Relaxed crystal structures

InAl2P3 (Cmc21), relaxed in r2SCAN+rVV10:
{"group": "Cmc2_1", "cell": {"a": 11.849, "b": 6.845, "c": 6.493}, "sites": [["In", "4a", 0, 0.3274, 0], ["Al", "8b", 0.1694, 0.8358, -0.001], ["P", "4a", 0, 0.3147, 0.3922], ["P", "8b", 0.1765, 0.8432, 0.3649]]}

InAl2AsP2 (Cmc21), relaxed in r2SCAN+rVV10:
{"group": "Cmc2_1", "cell": {"a": 12.017, "b": 6.913, "c": 6.553}, "sites": [["In", "4a", 0, 0.3203, 0], ["Al", "8b", 0.1735, 0.8394, 0.0101], ["As", "4a", 0, 0.3121, 0.4], ["P", "8b", 0.1778, 0.8438, 0.3734]]}

In2Al4AsP5 (Cm), relaxed in r2SCAN+rVV10:
{"group": "Cm", "cell": {"a": 6.876, "b": 11.936, "c": 6.523, "beta": 90.08}, "sites": [["In", "2a", 0.324, 0, 0], ["In", "2a", 0.6756, 0, 0.5108], ["Al", "4b", 0.8315, 0.1692, 0.0092], ["Al", "4b", 0.1558, 0.1737, 0.5106], ["As", "2a", 0.3095, 0, 0.4013], ["P", "2a", 0.6838, 0, 0.9017], ["P", "4b", 0.838, 0.1765, 0.374], ["P", "4b", 0.1516, 0.1777, 0.8751]]}

InAlP2 (Pna21), relaxed in r2SCAN+rVV10:
{"group": "Pna2_1", "cell": {"a": 6.914, "b": 8.004, "c": 6.579}, "sites": [["In", "4a", 0.0868, 0.124, 0], ["Al", "4a", 0.0794, 0.6256, -0.001], ["P", "4a", 0.0955, 0.1374, 0.3877], ["P", "4a", 0.0708, 0.6129, 0.3593]]}

In2GaAlP4 (Pc), relaxed in r2SCAN+rVV10:
{"group": "Pn", "cell": {"a": 8.001, "b": 6.902, "c": 6.573, "beta": 90.03}, "sites": [["In", "2a", 0.124, 0.8367, 0], ["In", "2a", 0.3761, 0.3372, -0.0001], ["Al", "2a", 0.6259, 0.829, -0.0008], ["Ga", "2a", 0.8743, 0.3295, -0.0005], ["P", "2a", 0.1377, 0.8452, 0.3877], ["P", "2a", 0.3629, 0.3457, 0.3876], ["P", "2a", 0.6125, 0.8204, 0.3596], ["P", "2a", 0.8871, 0.3201, 0.3593]]}

In4GaAl3P8 (P1), relaxed in r2SCAN+rVV10:
{"group": "P1", "cell": {"a": 8.003, "b": 6.908, "c": 6.576, "alpha": 90, "beta": 90.01, "gamma": 89.99}, "sites": [["In", "1a", 0.124, 0.8367, 0], ["In", "1a", 0.624, 0.163, 0.4997], ["In", "1a", 0.376, 0.3369, -0.0003], ["In", "1a", 0.8762, 0.6627, 0.4999], ["Al", "1a", 0.6263, 0.8291, 0.9994], ["Al", "1a", 0.1253, 0.1706, 0.4985], ["Ga", "1a", 0.8742, 0.3294, 0.9993], ["Al", "1a", 0.3746, 0.6705, 0.4989], ["P", "1a", 0.1375, 0.8452, 0.3877], ["P", "1a", 0.6376, 0.1546, 0.8874], ["P", "1a", 0.3624, 0.3452, 0.3875], ["P", "1a", 0.8631, 0.6542, 0.8876], ["P", "1a", 0.6131, 0.8203, 0.3593], ["P", "1a", 0.1124, 0.1793, 0.8593], ["P", "1a", 0.8867, 0.3206, 0.3592], ["P", "1a", 0.3875, 0.6799, 0.8592]]}

In2GaAlP4 (I-4), relaxed in r2SCAN+rVV10:
{"group": "I-4", "cell": {"a": 5.675, "c": 11.266}, "sites": [["Al", "2a", 0, 0, 0], ["Ga", "2c", 0, 0.5, 0.25], ["In", "2b", 0, 0, 0.5], ["In", "2d", 0, 0.5, 0.75], ["P", "8g", 0.2228, 0.2504, 0.125]]}

In2GaAlP4 (P2221), relaxed in r2SCAN+rVV10:
{"group": "P222_1", "cell": {"a": 5.676, "b": 11.268, "c": 5.673}, "sites": [["Al", "2c", 0, 0.1255, 0.25], ["Ga", "2d", 0.5, 0.3756, 0.25], ["In", "2c", 0, 0.6249, 0.25], ["In", "2d", 0.5, 0.8748, 0.25], ["P", "2a", 0.2221, 0, 0], ["P", "2b", 0.2765, 0.5, 0], ["P", "4e", 0.2504, 0.7496, 0.5272]]}
